Relaxed structures: P63/mmc InSe(0001) on Fm-3m SnTe(111)

8 cells of InSe(0001) on 6 of SnTe(111), with [11-20] along [11-2]; the film is strained by −3.6% and −3.6% in the plane and +2.2% along its normal. The learned potential PET-MAD placed the film on the substrate, for up to three pairs of terminations. DFT then relaxed up to 6 Å on each side of the interface, with the rest of the substrate held and the rest of the film rigid, and the same atoms of each slab alone.

The strained slab of P63/mmc InSe(0001) alone (48 In and 48 Se atoms), relaxed in r2SCAN+rVV10:
96
Lattice="-6.7216 -3.8807 0 6.7216 -11.6422 0 0 0 35.84" pbc="T T F"
Se -1.103 -12.004 6.549
Se 5.619 -12.003 6.549
Se 2.259 -10.063 6.55
Se -1.103 -8.123 6.549
Se 2.259 -6.182 6.55
Se -1.102 -4.242 6.55
Se 2.258 -13.943 6.55
Se -4.463 -6.182 6.551
In 1.136 -12.003 7.897
In -2.223 -10.064 7.897
In 4.498 -10.064 7.896
In 1.137 -8.123 7.897
In -2.224 -6.183 7.896
In -5.585 -4.242 7.897
In 1.137 -4.242 7.897
In -2.223 -2.302 7.897
In 1.129 -12 10.675
In -2.232 -10.06 10.675
In 4.489 -10.06 10.674
In 1.129 -8.119 10.675
In -2.232 -6.179 10.675
In -5.593 -4.238 10.675
In 1.129 -4.239 10.675
In -2.233 -2.298 10.675
Se 2.249 -13.94 12.017
Se -1.112 -11.999 12.017
Se 5.609 -11.999 12.017
Se 2.249 -10.059 12.017
Se -1.112 -8.119 12.017
Se -4.473 -6.178 12.017
Se 2.249 -6.178 12.017
Se -1.112 -4.238 12.017
Se 1.131 -11.998 15.182
Se -2.23 -10.058 15.182
Se 4.492 -10.058 15.182
Se 1.131 -8.117 15.182
Se -2.23 -6.177 15.182
Se -5.591 -4.237 15.182
Se 1.131 -4.237 15.182
Se -2.23 -2.296 15.182
In 2.251 -13.939 16.529
In -1.11 -11.999 16.529
In 5.612 -11.999 16.529
In 2.251 -10.058 16.529
In -1.11 -8.118 16.529
In -4.471 -6.178 16.529
In 2.251 -6.177 16.529
In -1.11 -4.237 16.529
In 2.247 -13.938 19.31
In -1.114 -11.998 19.31
In 5.608 -11.998 19.31
In 2.247 -10.058 19.31
In -1.114 -8.117 19.31
In -4.475 -6.177 19.31
In 2.247 -6.177 19.31
In -1.114 -4.237 19.31
Se 1.127 -11.998 20.656
Se -2.234 -10.058 20.656
Se 4.488 -10.058 20.656
Se 1.127 -8.117 20.656
Se -2.234 -6.177 20.656
Se -5.595 -4.237 20.656
Se 1.127 -4.237 20.656
Se -2.234 -2.296 20.656
Se 2.247 -13.938 23.822
Se -1.114 -11.997 23.822
Se 5.608 -11.997 23.822
Se 2.247 -10.057 23.822
Se -1.114 -8.117 23.822
Se -4.475 -6.176 23.822
Se 2.247 -6.176 23.822
Se -1.114 -4.236 23.822
In 1.127 -11.998 25.167
In -2.234 -10.057 25.167
In 4.488 -10.057 25.167
In 1.127 -8.117 25.167
In -2.234 -6.177 25.167
In -5.595 -4.236 25.167
In 1.127 -4.236 25.167
In -2.234 -2.296 25.167
In 1.136 -12.002 27.945
In -2.225 -10.062 27.945
In 4.497 -10.062 27.945
In 1.136 -8.121 27.945
In -2.225 -6.181 27.945
In -5.585 -4.241 27.945
In 1.136 -4.241 27.945
In -2.225 -2.3 27.945
Se 2.257 -13.944 29.291
Se -1.104 -12.003 29.291
Se 5.618 -12.003 29.291
Se 2.257 -10.063 29.291
Se -1.103 -8.123 29.291
Se -4.464 -6.182 29.291
Se 2.257 -6.182 29.291
Se -1.103 -4.242 29.291
